Relaxed structures: Cu3VS3Te

In Cu3VS3Te, every Cu atom was replaced by Li, Ag or Au. Each began in the structure of Cu3VS3Te, and the atoms and the lattice relaxed within its symmetry.

Cu3VS3Te (R3m), relaxed in LDA (GPAW):
{"group": "R3m", "cell": {"a": 7.751, "c": 8.901}, "sites": [["Cu", "9b", 0.0078, 0.5039, 0.6666], ["S", "9b", 0.1802, 0.3604, 0.751], ["Te", "3a", 0, 0, 0.453], ["V", "3a", 0, 0, 0.1688]]}

Cu3VS3Te (R3m), relaxed in r2SCAN (GPAW):
{"group": "R3m", "cell": {"a": 7.963, "c": 9.176}, "sites": [["Cu", "9b", 0.0078, 0.5039, 0.6664], ["S", "9b", 0.183, 0.366, 0.7533], ["Te", "3a", 0, 0, 0.4468], ["V", "3a", 0, 0, 0.1686]]}

Cu3VS3Te (R3m), relaxed in OFR2 (VASP):
{"group": "R3m", "cell": {"a": 7.869, "c": 9.082}, "sites": [["Cu", "9b", 0.0081, 0.504, 0.6663], ["S", "9b", 0.1814, 0.3627, 0.7524], ["Te", "3a", 0, 0, 0.4496], ["V", "3a", 0, 0, 0.1688]]}

Li3VS3Te (R3m), relaxed in r2SCAN (GPAW):
{"group": "R3m", "cell": {"a": 8.929, "c": 9.782}, "sites": [["Li", "9b", 0.0131, 0.5066, 0.666], ["S", "9b", 0.2027, 0.4055, 0.7605], ["Te", "3a", 0, 0, 0.4255], ["V", "3a", 0, 0, 0.1696]]}

Li3VS3Te (R3m), relaxed in HSE06 (VASP):
{"group": "R3m", "cell": {"a": 8.927, "c": 9.765}, "sites": [["Li", "9b", 0.0108, 0.5054, 0.667], ["S", "9b", 0.2037, 0.4074, 0.7606], ["Te", "3a", 0, 0, 0.4235], ["V", "3a", 0, 0, 0.1682]]}

Ag3VS3Te (R3m), relaxed in r2SCAN (GPAW):
{"group": "R3m", "cell": {"a": 8.895, "c": 9.72}, "sites": [["Ag", "9b", 0.1704, 0.3407, 0.004], ["S", "9b", 0.1982, 0.3964, 0.7529], ["Te", "3a", 0, 0, 0.4401], ["V", "3a", 0, 0, 0.1637]]}

Au3VS3Te (R3m), relaxed in LDA (GPAW):
{"group": "R3m", "cell": {"a": 8.408, "c": 9.474}, "sites": [["Au", "9b", 0.1709, 0.3418, 0.0026], ["S", "9b", 0.1889, 0.3779, 0.7502], ["Te", "3a", 0, 0, 0.4537], ["V", "3a", 0, 0, 0.1626]]}

Au3VS3Te (R3m), relaxed in r2SCAN (GPAW):
{"group": "R3m", "cell": {"a": 8.637, "c": 9.702}, "sites": [["Au", "9b", 0.1729, 0.3458, 0.0026], ["S", "9b", 0.1924, 0.3848, 0.7516], ["Te", "3a", 0, 0, 0.4494], ["V", "3a", 0, 0, 0.1625]]}

Au3VS3Te (R3m), relaxed in OFR2 (VASP):
{"group": "R3m", "cell": {"a": 8.531, "c": 9.591}, "sites": [["Au", "9b", 0.1717, 0.3434, 0.0024], ["S", "9b", 0.1906, 0.3813, 0.7509], ["Te", "3a", 0, 0, 0.4516], ["V", "3a", 0, 0, 0.1632]]}

Au3VS3Te (R3m), relaxed in HSE06 (VASP):
{"group": "R3m", "cell": {"a": 8.642, "c": 9.765}, "sites": [["Au", "9b", 0.1702, 0.3404, 0.0017], ["S", "9b", 0.1941, 0.3882, 0.7548], ["Te", "3a", 0, 0, 0.4412], ["V", "3a", 0, 0, 0.1641]]}
